Relaxed structures: amorphous Sn37Zn34Ga29 oxide

A learned potential made each cell by melting and quenching, and DFT then relaxed it at 0 K.

A cell of the glass, with its volume free (Ga12O62Sn15Zn14), relaxed in r2SCAN+rVV10:
103
Lattice="10.7137 0 0 0 10.7137 0 0 0 10.7137" pbc="T T T"
O 8.952 3.178 0.013
O 0.354 1.352 0.149
Sn 4.492 5.58 0.335
O 7.641 8 0.251
O 5.874 1.589 0.352
Zn 7.112 2.974 0.582
O 2.695 6.626 0.74
Sn 10.646 10.078 0.727
O 9.044 5.912 0.94
Ga 4.308 2.417 1.033
O 10.519 8.119 1.021
O 0.67 4.044 1.166
O 2.811 1.404 1.33
Zn 7.224 6.565 1.493
O 5.782 9.159 1.486
O 8.904 10.631 1.516
O 4.017 4.173 1.583
Ga 4.215 10.051 1.55
Sn 9.399 4.151 1.821
Sn 1.125 2.247 2.01
O 2.658 9.095 2.027
Ga 7.469 9.595 2.006
O 7.436 3.807 2.333
O 5.671 6.1 2.504
Ga 2.353 7.297 2.486
O 0.76 0.249 2.572
Zn 9.836 7.159 2.563
O 5.18 2.415 2.747
Ga 5.668 4.174 2.903
O 8.029 8.007 2.926
O 9.98 2.509 2.954
O 0.894 6.392 3.055
O 4.194 0.036 3.281
O 7.148 0.18 3.439
Zn 9.039 0.796 3.543
O 9.395 5.284 3.527
Sn 2.314 10.303 3.786
Ga 5.64 1.077 3.875
O 1.67 3.103 3.861
O 3.455 7.229 3.955
Sn 5.265 6.695 4.515
O 1.383 8.693 4.452
O 5.182 4.644 4.658
Ga 0.235 5.918 4.718
O 9.324 9.917 4.667
Ga 0.049 2.852 4.793
Sn 8.018 8.418 4.905
O 6 8.668 4.92
Zn 8.313 4.794 5.009
Zn 3.046 2.469 5.129
O 9.808 7.393 5.133
O 1.843 0.898 5.247
O 9.544 1.686 5.447
O 4.92 1.818 5.416
O 7.228 6.462 5.458
Ga 10.63 9.047 5.543
O 7.302 3.353 5.695
O 3.568 9.534 5.731
O 10.376 4.419 5.772
Sn 2.549 7.83 6.021
O 4.134 6.567 6.223
O 1.285 6.325 6.251
Sn 5.436 3.582 6.454
O 7.133 0.152 6.583
Sn 5.394 9.789 6.588
Sn 8.164 1.97 6.887
O 3.439 3.502 6.853
O 8.325 8.532 6.987
O 1.018 9.307 6.972
Zn 2.238 0.262 7.062
Ga 7.283 6.941 7.352
Zn 0.196 5.304 7.627
O 5.998 5.267 7.663
O 5.79 8.083 7.729
O 4.23 0.23 7.763
O 9.021 3.498 8.045
O 6.339 2.482 8.066
Sn 4.405 6.535 8.181
O 2.857 7.845 8.204
Ga 8.329 9.963 8.246
O 9.211 0.914 8.288
O 1.531 1.622 8.359
Ga 2.672 3.294 8.542
O 8.362 6.234 8.65
Zn 0.795 8.492 8.684
O 0.952 4.022 9.009
Zn 7.483 4.469 9.011
Sn 5.34 1.038 9.214
O 6.744 10.285 9.188
Sn 10.294 2.424 9.277
O 3.476 5.055 9.288
O 0.319 6.619 9.262
O 9.632 9.181 9.395
O 3.768 2.337 9.75
Zn 2.347 0.736 10.041
O 4.834 7.302 10.071
O 1.485 9.663 10.147
Sn 9.315 7.29 10.156
Zn 3.028 8.42 10.225
Zn 6.062 8.818 10.215
O 4.102 10.255 10.402
Zn 1.322 5.404 10.544
O 6.319 4.793 10.618

A cell of the glass, with its volume free (Ga12O62Sn15Zn14), relaxed in r2SCAN+rVV10:
103
Lattice="10.8339 0 0 0 10.8339 0 0 0 10.8339" pbc="T T T"
Zn 5.951 5.585 0.175
O 3.234 0.501 0.277
O 7.018 10.335 0.3
O 9.151 4.046 0.441
Zn 4.584 7.933 0.361
O 6.837 2.156 0.548
Sn 7.876 8.494 0.528
Sn 5.216 0.39 0.821
Ga 2.706 5.144 0.786
O 4.209 6.114 0.847
O 1.199 8.354 0.768
O 0.547 0.702 0.878
Ga 2.048 1.84 0.951
O 9.598 9.421 1.124
O 3.153 3.357 1.308
O 9.493 6.915 1.521
Zn 10.36 5.049 1.557
O 4.731 9.442 1.641
Sn 9.55 0.539 1.68
Sn 7.733 3.376 1.803
O 7.093 5.247 1.931
O 1.362 5.131 2.129
Sn 0.025 8.323 2.399
O 5.132 1.449 2.455
O 9.399 2.383 2.532
O 7.112 8.135 2.453
O 1.74 1.855 2.845
O 8.102 10.695 2.953
Sn 8.139 6.547 3.182
Ga 5.646 8.974 3.197
Sn 2.741 3.565 3.301
O 10.666 10.323 3.414
O 4.343 4.712 3.52
Zn 6.779 1.051 3.629
O 9.645 5.192 3.587
Zn 4.04 0.626 3.795
O 7.144 2.986 3.77
O 1.306 7.47 3.828
O 4.392 7.789 3.871
O 2.642 10.174 3.95
Ga 1.238 0.521 3.976
O 9.431 8.064 3.974
Ga 0.517 5.785 4.274
O 5.627 10.447 4.351
Zn 9.051 2.808 4.455
O 1.363 4.145 4.608
O 3.689 2.332 4.676
O 6.759 6.403 4.677
Sn 8.941 9.939 4.732
Zn 5.52 3.188 4.8
Sn 4.774 6.042 4.862
Sn 2.91 8.545 5.071
O 8.672 1.029 5.311
O 1.017 1.24 5.648
O 7.403 9.257 5.808
Ga 0.87 3.104 6.132
O 9.903 3.434 6.08
O 0.152 6.076 6.093
O 3.38 6.845 6.108
O 5.096 4.545 6.209
O 1.454 9.007 6.361
Zn 5.884 10.6 6.383
O 4.269 9.323 6.531
O 5.691 1.941 6.567
Zn 3.631 2.194 6.63
Zn 7.067 6.468 6.603
O 9.928 9.594 6.715
O 7.651 4.655 6.849
Ga 9.468 5.144 6.857
Ga 10.801 7.803 6.853
Zn 8.906 1.572 7.118
O 8.939 7.11 7.074
O 2.232 3.605 7.191
Sn 1.035 10.765 7.304
O 2.88 0.734 7.71
Sn 8.073 8.876 7.717
Sn 6.115 3.638 7.785
O 6.323 7.773 7.783
Sn 4.313 7.845 7.936
O 10.628 1.401 7.99
O 7.46 10.786 7.993
O 7.86 2.559 8.534
Ga 3.085 4.594 8.504
O 9.903 4.755 8.629
O 4.258 5.978 8.554
O 0.596 7.564 8.579
O 4.303 3.166 8.742
Zn 0.479 5.844 9.216
Ga 3.472 1.489 9.315
O 0.906 10.245 9.294
O 6.724 4.638 9.515
Ga 8.49 4.104 9.567
O 8.835 8.658 9.562
O 3.779 8.761 9.618
O 5.287 0.868 9.67
Sn 7.359 0.964 9.732
Ga 0.181 1.129 9.827
O 1.755 2.214 9.935
O 1.96 5.001 9.946
Zn 10.732 8.671 10.041
O 9.23 1.076 10.508
Zn 2.342 9.605 10.609
O 6.426 7.434 10.65
